Relaxed structures: amorphous Sb49Te32S19

A learned potential made each cell by melting and quenching, and DFT then relaxed it at 0 K.

A cell of the glass, with its volume free (S19Sb48Te31), relaxed in r2SCAN+rVV10:
98
Lattice="14.6543 0 0 0 14.6543 0 0 0 14.6543" pbc="T T T"
Sb 4.199 6.686 0.013
Sb 11.319 8.661 0.32
Sb 7.617 11.98 0.328
Te 13.101 12.506 0.262
S 2.971 0.148 0.457
Sb 7.796 7.33 0.455
Sb 8.734 1.811 0.803
Te 2.76 4.372 0.788
Sb 12.692 4.145 0.854
Te 6.71 4.835 1.275
S 10.089 6.784 1.3
S 2.203 11.321 1.261
Te 14.066 1.797 1.614
Te 13.864 8.181 1.551
S 5.54 12.423 1.767
S 10.258 10.369 1.903
Te 9.583 13.956 1.918
S 6.569 1.665 2.215
S 6.933 8.722 2.383
S 10.04 3.219 2.474
S 3.196 8.113 2.598
Sb 14.009 5.685 3.045
Sb 3.453 10.491 3.227
Sb 13.149 10.944 3.214
Sb 3.13 2.211 3.295
Sb 5.375 7.199 3.593
Sb 7.172 14.251 3.605
Sb 0.622 13.784 3.844
Sb 11.06 1.429 3.862
Sb 7.343 3.704 3.907
Sb 9.561 9.109 3.906
S 12.855 13.285 4.116
Te 11.647 6.09 4.528
Te 0.679 2.927 4.747
Sb 0.98 10.972 4.723
Te 7.943 11.371 4.733
Te 4.082 14.591 4.84
Sb 4.645 4 4.969
Te 0.787 7.721 5.436
Te 7.988 6.227 5.524
Te 8.737 1.074 5.58
Te 11.75 10.137 5.591
Te 4.727 8.724 5.907
Sb 12.248 3.107 6.083
Sb 12.972 7.565 6.641
Sb 0.788 14.529 6.601
Sb 5.095 1.809 6.849
Sb 1.785 4.637 6.83
Sb 12.677 0.438 7.214
Sb 7.549 9.441 7.192
Sb 5.722 6.328 7.307
Sb 7.435 13.069 7.312
Sb 9.697 3.839 7.502
Sb 0.073 11.814 7.491
Sb 2.608 2.269 8.318
Te 13.979 4.803 8.305
S 6.34 11.175 8.446
Sb 2.775 11.255 8.388
Sb 10.093 12.659 8.521
Te 10.081 9.846 8.807
S 3.287 13.642 8.766
S 6.781 7.79 9.012
Te 6.422 3.867 9.144
Te 10.661 5.951 9.111
Te 3.085 6.508 9.232
S 6.667 14.643 9.345
Te 10.029 1.694 9.368
Sb 14.138 1.192 9.617
S 14.423 8.674 9.629
Te 13.671 13.048 10.271
Sb 3.776 3.937 10.42
Sb 0.388 6.47 10.614
S 2.432 10.696 10.746
Sb 4.901 13.521 10.664
Sb 8.362 6.108 10.832
Te 8.678 13.227 10.946
Sb 7.836 2.276 11.153
Sb 12.328 2.91 11.172
Sb 8.189 9.985 11.344
Sb 4.504 8.18 11.368
Sb 12.807 9.36 11.377
S 3.829 0.98 11.519
Sb 1.28 12.563 11.912
S 9.338 7.92 12.196
Te 0.512 3.306 12.262
Te 12.587 6.709 12.443
S 5.471 6.185 12.463
Te 9.202 4.156 12.744
Te 10.078 11.563 12.778
Te 11.455 0.943 13.034
Te 2.229 8.012 13.047
Te 6.038 10.064 13.462
Sb 14.638 10.526 13.536
Te 6.871 14.411 13.489
Sb 14.076 0.34 13.806
Sb 4.552 1.494 13.858
Sb 0.262 5.438 14.154
Sb 3.906 12.511 14.586

A cell of the glass, with its volume free (S19Sb50Te33), relaxed in r2SCAN+rVV10:
102
Lattice="14.9176 0 0 0 14.9176 0 0 0 14.9176" pbc="T T T"
S 6.215 10.26 0.009
Sb 10.416 7.002 0.147
S 1.654 2.233 0.354
Sb 3.687 0.883 0.587
Sb 9.679 2.711 0.61
Te 14.305 10.08 1.045
Te 5.417 3.192 1.439
S 9.95 9.032 1.484
Sb 11.952 11.853 1.528
Sb 7.697 0.877 1.634
Te 3.379 8.948 1.585
Sb 2.687 6.164 1.674
Sb 6.251 7.457 1.787
Sb 7.214 11.665 1.764
Te 13.941 13.864 1.889
Sb 13.45 6.914 2.026
Te 13.139 4.087 2.154
S 5.143 12.894 2.161
Sb 1.101 11.92 2.265
Te 8.416 5.486 2.378
Te 9.616 14.018 2.888
Sb 11.007 1.631 3.023
Sb 0.197 1.985 3.292
Te 2.582 0.154 3.495
S 0.462 7.283 3.561
S 1.747 3.865 3.679
Sb 9.262 7.843 3.714
S 6.616 10.32 3.917
Te 5.344 6.164 4.212
Sb 2.612 9.818 4.253
Te 11.627 11.226 4.287
Sb 3.818 2.56 4.445
Te 11.955 7.466 4.379
Sb 4.785 11.892 4.487
Te 6.188 0.38 5.184
Sb 12.911 4.337 5.172
Sb 11.962 13.938 5.155
S 10.22 2.152 5.34
S 14.072 2.131 5.538
Sb 0.577 5.772 5.519
Sb 7.886 2.733 5.937
Te 3.862 7.84 5.915
Sb 8.516 11.772 5.911
Sb 14.384 10.794 6.164
Te 14.608 13.659 6.296
Te 8.996 6 6.353
S 2.725 2.063 6.686
S 9.404 9.68 6.842
S 14.506 7.773 6.878
Sb 7.165 8.523 6.868
Sb 3.871 14.857 7.006
Te 2.019 10.878 7.394
Te 5.15 4.638 7.525
Te 6.179 11.331 7.543
Te 10.435 13.376 7.515
Sb 11.234 7.017 7.776
S 8.373 2.139 8.295
Sb 7.355 14.775 8.284
Te 12.864 4.702 8.356
Sb 1.378 8.252 8.444
Sb 12.544 1.757 8.55
Sb 12.661 10.87 8.58
S 5.09 0.578 9.041
Sb 7.42 5.36 9.148
S 7.025 7.827 9.264
Sb 13.762 13.454 9.421
Te 0.316 2.247 9.47
Sb 3.902 3.354 9.697
Sb 1.715 13.816 9.675
Sb 8.576 11.647 10.107
Te 10.136 7.346 10.344
Te 14.306 9.299 10.255
Te 1.855 5.437 10.391
Sb 4.251 7.091 10.394
S 7.599 13.903 10.629
S 11.516 1.556 10.753
Sb 2.88 11.494 10.937
Sb 10.217 3.696 10.978
Sb 5.683 4.804 11.474
Sb 12.585 6.506 11.557
S 6.979 10.476 11.589
Te 10.675 11.971 11.936
Sb 14.626 2.314 12.217
Te 13.736 12.998 12.369
Sb 1.212 14.744 12.388
Te 4.191 0.67 12.534
Te 8.137 2.539 12.451
Sb 1.343 7.901 12.625
Sb 9.612 14.8 12.587
S 11.524 4.64 12.867
Te 4.088 8.423 12.942
Sb 4.613 12.732 12.918
Sb 0.891 11.026 13.036
Sb 2.081 3.699 13.183
Te 8.136 7.255 13.392
Te 12.293 8.556 13.47
Sb 8.33 10.084 13.601
Te 7.423 14.068 14.362
Sb 0.639 5.885 14.534
Te 11.537 0.812 14.587
Sb 2.316 13.044 14.725
Sb 4.948 5.627 14.845

A cell of the glass, with its volume free (S19Sb48Te31), relaxed in r2SCAN+rVV10:
98
Lattice="14.6823 0 0 0 14.6823 0 0 0 14.6823" pbc="T T T"
S 6.196 2.171 0.151
Sb 2.806 7.211 0.251
Te 5.975 10.138 0.489
Sb 13.212 14.42 0.588
S 0.393 7 0.668
Sb 2.753 0.668 0.962
S 8.826 7.311 1.117
Te 10.09 2.522 1.407
S 2.995 3.053 1.605
Sb 14.569 3.927 1.568
Sb 6.3 7.099 1.699
S 0.016 12.759 1.678
Sb 8.212 0.451 2.04
Te 2.504 9.848 1.982
S 9.689 10.778 2.099
Te 12.277 5.572 2.223
Te 13.012 9.208 2.393
S 6.918 4.657 2.453
Te 5.122 14.046 2.586
Sb 13.573 1.52 2.891
Te 3.406 6.188 2.93
Sb 6.58 11.321 3.106
Sb 1.406 0.292 3.533
Sb 10.036 8.817 3.559
Sb 12.723 11.732 3.732
Sb 0.703 8.684 3.915
Sb 10.721 3.528 3.969
Sb 3.822 11.863 3.997
Sb 2.825 2.796 4.061
Sb 0.854 4.93 4.123
Sb 8.607 5.54 4.111
Sb 9.91 14.046 4.157
Te 7.233 8.824 4.621
S 10.849 10.566 5.238
Te 0.173 11.04 5.452
Te 9.047 1.672 5.596
Sb 6.054 0.056 5.735
Te 8.026 12.67 5.777
Sb 5.009 6.904 5.883
Te 12.754 14.153 5.898
Te 13.661 3.448 6.082
S 10.714 6.992 6.076
Te 7.019 4.516 6.163
Te 3.251 9.412 6.185
S 4.392 12.926 6.4
S 13.996 7.546 6.813
S 1.861 0.696 6.965
Te 2.72 5.305 7.027
Sb 11.752 8.973 7.075
Sb 5.639 10.703 7.151
Sb 12.705 5.664 7.674
Sb 11.287 1.425 7.773
Sb 0.074 13.844 7.83
S 6.103 0.949 8.109
Sb 8.455 6.986 8.095
S 9.07 9.449 8.134
Sb 1.105 2.757 8.205
Te 5.731 7.79 8.566
S 9.903 14.446 8.963
Sb 1.745 7.101 9.059
Te 12.283 11.788 9.118
Sb 4.646 4.193 9.282
Sb 4.374 14.381 9.307
Te 10.189 3.643 9.514
Te 2.031 11.277 9.617
Te 13.726 1.16 9.715
Te 5.753 11.807 9.775
Te 14.583 5.176 9.945
S 3.122 2.469 10.094
Sb 8.374 1.577 10.273
Sb 9.438 10.4 10.463
Sb 14.238 10.253 10.646
Sb 11.31 8.169 10.726
Sb 3.815 6.372 11.028
Sb 8.941 6.515 10.99
Sb 11.666 13.772 11.14
Te 6.742 3.911 11.483
Te 7.442 8.793 11.801
Sb 3.489 10.196 11.811
Sb 1.539 13.906 11.833
Te 5.655 14.48 11.868
Sb 13.91 12.431 12.513
S 1.526 8.897 12.622
Te 9.791 1.434 12.779
Sb 4.75 2.308 12.8
Sb 14.526 6.49 12.924
Te 2.296 4.903 13.006
S 13.05 4.452 13.24
Te 10.411 12.124 13.315
Te 11.824 8.315 13.535
Te 0.468 1.192 13.723
Sb 2.985 12.316 13.809
Sb 8.338 13.991 13.972
Sb 11.134 5.554 14.237
S 5.812 6.045 14.195
Sb 7.529 4.227 14.591
Sb 8.789 9.55 14.673
Sb 0.604 10.826 14.654

A cell of the glass, with its volume free (S19Sb50Te33), relaxed in r2SCAN+rVV10:
102
Lattice="14.843 0 0 0 14.843 0 0 0 14.843" pbc="T T T"
Sb 10.949 1.72 0.022
Te 6.814 3.613 0.045
Te 7.622 7.852 0.24
Sb 0.855 3.724 0.28
Sb 12.695 13.462 0.521
Sb 11.605 5.417 0.676
Sb 2.338 8.25 0.806
Sb 7.162 0.203 0.938
S 7.025 12.556 0.943
S 3.244 3.736 1.129
Sb 5.502 5.934 1.114
Te 0.179 0.743 1.331
Sb 3.104 12.735 1.346
S 10.064 3.472 1.428
Sb 14.53 9.344 1.513
Sb 9.399 12.326 2.026
Sb 14.154 5.372 2.202
S 11.171 9.053 2.378
S 9.39 14.683 2.493
Te 5.114 9.428 2.732
S 1.65 11.037 2.718
Sb 10.3 6.807 2.894
Te 2.37 6.651 3.197
Sb 5.378 12.429 3.194
Sb 2.158 14.756 3.161
Te 5.696 0.658 3.297
Te 12.453 12.393 3.418
Te 11.908 1.685 3.56
Te 7.139 5.479 3.652
Te 13.779 3.615 4.387
Sb 7.424 8.539 4.446
Sb 0.938 12.472 4.605
Sb 4.984 3.953 4.707
Sb 11.484 10.002 4.669
Sb 8.314 1.675 4.811
Sb 3.16 9.164 4.778
Te 13.803 8.515 5.161
Sb 11.938 6.275 5.336
Te 7.799 11.331 5.39
Sb 12.426 14.588 5.589
Te 3.587 12.151 5.705
Te 10.095 3.756 5.997
Te 2.169 2.211 6.051
Sb 9.617 14.34 6.298
Sb 3.792 5.942 6.427
Te 9.608 7.798 6.517
Sb 5.289 8.373 6.71
Sb 4.406 0.547 6.767
Sb 6.478 2.651 6.855
Sb 8.22 5.262 7.463
Te 0.451 5.837 7.602
S 0.466 13.908 7.745
Te 12.341 11.684 7.806
Te 12.776 1.573 8.086
Sb 7.163 11.128 8.062
S 6.707 13.599 8.127
Te 1.111 9.637 8.379
Sb 9.945 1.384 8.492
Sb 1.622 3.427 8.567
Sb 12.518 5.411 8.583
Te 4.175 4.638 8.94
Sb 2.025 12.381 8.921
S 12.437 7.848 9.045
S 3.654 0.487 9.142
Sb 3.587 8.182 9.284
Sb 13.516 13.726 9.44
Sb 10.025 11.044 9.486
Sb 9.987 8.051 9.602
Te 6.661 7.524 9.814
Te 9.599 4.714 9.903
Sb 5.516 14.13 10.241
S 10.256 14.416 10.238
Te 4.64 10.637 10.337
Te 6.89 1.683 10.694
Sb 1.028 6.262 10.878
S 0.622 12.419 10.92
Sb 14.736 9.058 10.981
Te 13.24 5.095 11.366
Sb 6.673 5.32 11.577
Te 11.976 11.124 11.584
Te 1.146 1.881 11.838
Sb 13.162 2.135 11.796
Sb 8.849 0.25 12.117
Te 8.011 11.138 12.05
S 10.288 7.851 12.193
S 1.897 9.239 12.51
Sb 2.975 11.437 12.64
S 9.931 2.399 12.682
Sb 5.995 9.037 12.683
S 13.253 14.385 12.985
Te 4.38 6.317 13.059
Sb 8.953 6.024 13.268
Sb 10.202 10.161 13.519
Sb 0.862 14.439 13.522
Sb 4.26 2.95 13.838
Sb 0.981 6.375 13.871
Te 4.46 0.074 14.249
S 12.99 2.954 14.155
Te 13.346 7.734 14.183
S 4.682 10.569 14.179
Te 14.263 11.334 14.328
S 10.359 12.713 14.594

A cell of the glass, with its volume free (S19Sb48Te31), relaxed in r2SCAN+rVV10:
98
Lattice="14.6616 0 0 0 14.6616 0 0 0 14.6616" pbc="T T T"
Te 5.725 6.74 0.336
S 14.415 13.603 1.031
Sb 1.093 7.447 1.161
Sb 13.824 5.185 1.297
Sb 1.601 1.448 1.508
Te 12.751 10.09 1.519
Te 11.97 2.001 1.79
Te 7.869 3.04 1.858
Sb 8.617 12.897 1.955
Sb 6.507 8.755 2.212
Sb 12.247 13.746 2.202
Te 3.903 2.946 2.304
Te 11.233 5.712 2.616
S 3.269 13.67 2.619
Sb 5.313 0.466 2.698
S 6.409 12.303 2.948
Sb 3.774 9.305 3.032
S 0.35 4.082 3.242
Sb 10.273 8.37 3.369
Te 2.641 6.803 3.732
Sb 9.906 2.719 3.881
Te 10.113 11.627 3.978
S 8.705 0.613 4.336
Te 7.82 7.257 4.287
Te 0.599 11.491 4.367
Sb 14.007 7.533 4.695
Sb 13.363 4.642 4.963
Sb 7.13 11.072 5.023
Sb 2.738 13.194 5.014
Sb 13.422 13.803 5
S 5.35 5.054 5.196
Te 0.976 0.811 5.25
S 12.066 1.556 5.48
Sb 3.413 3.498 5.466
Te 4.393 10.264 5.622
Sb 7.119 3.44 5.745
Sb 5.242 1.196 5.904
Te 11.493 8.172 5.949
Sb 9.858 14.031 6.135
Sb 1.371 8.604 6.502
S 0.026 3.785 6.94
Te 7.274 13.171 6.933
Sb 12.533 11.107 7.206
Sb 12.335 2.143 7.846
Te 11.034 4.7 7.865
S 1.932 6.682 8.008
Sb 8.3 9.891 7.977
Sb 14.174 5.957 8.098
S 7.16 4.032 8.192
Te 9.484 1.308 8.311
S 4.242 12.487 8.263
Sb 5.416 5.908 8.417
Te 3.431 3.71 8.513
Te 8.284 7.13 8.5
Sb 1.483 12.477 8.492
Te 14.296 9.441 8.624
Sb 2.071 0.621 8.744
Te 13.312 13.435 8.759
Sb 5.552 1.862 9.01
Te 4.3 8.973 9.443
Sb 10.692 10.727 9.428
S 3.982 0.344 10.398
S 14.178 5.019 10.372
Te 11.451 8.177 10.439
Te 7.623 11.121 10.423
Sb 4.787 11.58 10.416
S 0.604 1.314 10.589
Sb 11.699 4.919 10.62
Sb 10.413 14.384 10.726
Sb 2.122 8.521 11.204
Te 5.454 5.627 11.292
Sb 8.725 7.704 11.348
Te 1.762 12.063 11.29
Sb 7.314 2.494 11.416
Te 11.695 2.134 11.686
Sb 2.634 5.663 11.675
Te 7.796 14.442 11.922
Sb 2.59 1.993 11.978
S 8.985 5.363 11.996
Sb 13.727 11.796 12.126
Sb 5.614 8.848 12.953
S 3.259 9.338 13.27
S 0.017 8.451 13.442
Sb 13.718 14.381 13.383
Te 5.524 2.542 13.598
S 12.161 6.249 13.644
Sb 12.019 8.795 13.669
Te 11.011 13.532 13.658
Sb 2.59 14.466 13.962
Te 0.694 3.285 14.069
Sb 8.435 11.255 14.171
Sb 9.879 2.335 14.435
Sb 5.437 14.505 14.382
Sb 9.928 5.404 14.459
S 6.012 10.761 14.508
Sb 2.832 5.456 14.566
Te 9.191 8.52 14.644
Sb 0.346 10.711 14.564

A cell of the glass, with its volume free (S19Sb50Te33), relaxed in r2SCAN+rVV10:
102
Lattice="14.9538 0 0 0 14.9538 0 0 0 14.9538" pbc="T T T"
Te 11.312 3.717 0.062
Te 2.53 5.187 0.334
S 11.9 0.206 0.491
Te 6.708 11.389 0.479
Sb 14.233 13.807 0.598
Sb 6.871 1.525 0.731
Te 12.295 7.887 0.927
S 13.498 11.418 1.035
Te 2.276 12.764 1.024
Te 14.895 2.031 1.488
S 10.151 11.557 1.534
Sb 7.848 5.176 1.834
Sb 2.615 2.967 2.085
Sb 1.022 10.387 2.25
Sb 10.363 9.281 2.501
Te 5.766 3.413 2.61
S 6.85 7.251 2.719
Te 3.806 9.486 2.682
Sb 10.811 13.558 2.961
Sb 4.479 6.683 3.316
Sb 13.746 13.524 3.443
Te 7.227 13.861 3.71
Sb 13.528 5.215 3.766
S 2.043 4.554 3.907
S 11.104 5.527 3.855
Te 14.618 7.89 4.003
Sb 7.212 10.207 4.335
Sb 12.566 9.885 4.389
Sb 14.044 1.308 4.582
Sb 3.19 13.002 4.613
Sb 10.605 1.584 4.691
S 1.589 1.03 4.869
Sb 7.657 1.608 4.853
Sb 4.491 10.506 5.454
Te 10.729 12.334 5.55
S 8.143 4.229 5.738
Sb 0.607 12.196 5.909
Sb 2.08 3.175 6.016
Sb 10.706 4.219 6.031
Sb 7.784 7.906 6.015
Sb 7.834 12.41 6.033
Te 5.001 7.015 6.072
S 4.515 2.523 6.195
Te 11.372 8.263 6.315
Te 13.88 4.316 6.43
Te 1.461 9.561 6.636
Te 13.564 0.034 7.192
Sb 10.529 0.282 7.267
Sb 3.999 13.997 7.251
Te 7.437 0.604 7.512
S 5.215 11.955 7.679
Sb 7.52 4.904 8.055
Te 1.985 6.139 8.115
Sb 4.783 4.003 8.158
Sb 10.714 10.191 8.303
Sb 14.468 7.558 8.445
S 10.69 2.479 8.472
Te 7.447 9.314 8.455
Te 1.446 13.17 8.545
Sb 2.479 10.588 9.126
Te 13.129 11.483 9.158
Te 1.659 2.131 9.373
Sb 13.834 1.802 9.484
Sb 4.081 7.684 9.54
Sb 8.409 2.541 9.552
S 11.134 8.234 9.778
Te 8.859 12.788 9.784
Sb 13.456 5.362 10.095
Te 5.116 1.942 10.158
Sb 8.81 7.574 10.335
Sb 11.537 13.564 10.506
Sb 1.326 4.683 10.639
Sb 0.269 9.376 10.627
Te 5.863 5.951 10.866
S 14.074 0.027 11.173
Te 9.942 4.656 11.246
Te 5.619 10.783 11.401
Te 3.057 13.788 11.678
Te 2.485 7.843 11.838
S 10.063 0.86 12.199
Sb 11.703 2.714 12.369
Sb 4.437 3.654 12.373
Sb 7.863 12.169 12.411
Te 9.346 9.395 12.548
Te 6.78 14.94 12.515
Te 13.541 6.644 12.634
S 0.194 3.029 12.67
S 11.599 12.52 12.745
S 14.906 12.131 12.773
Sb 1.012 0.521 12.927
Sb 2.25 11.561 13.336
Sb 7.185 3.287 13.418
Sb 10.917 6.312 13.812
Sb 13.647 10.187 13.821
S 3.285 1.752 13.925
Sb 5.073 9.632 13.927
Sb 10.225 14.139 14.052
S 6.979 5.522 14.521
Sb 4.771 14.813 14.459
Sb 14.747 4.366 14.739
Sb 7.741 8.824 14.816
Te 1.035 8.857 14.841
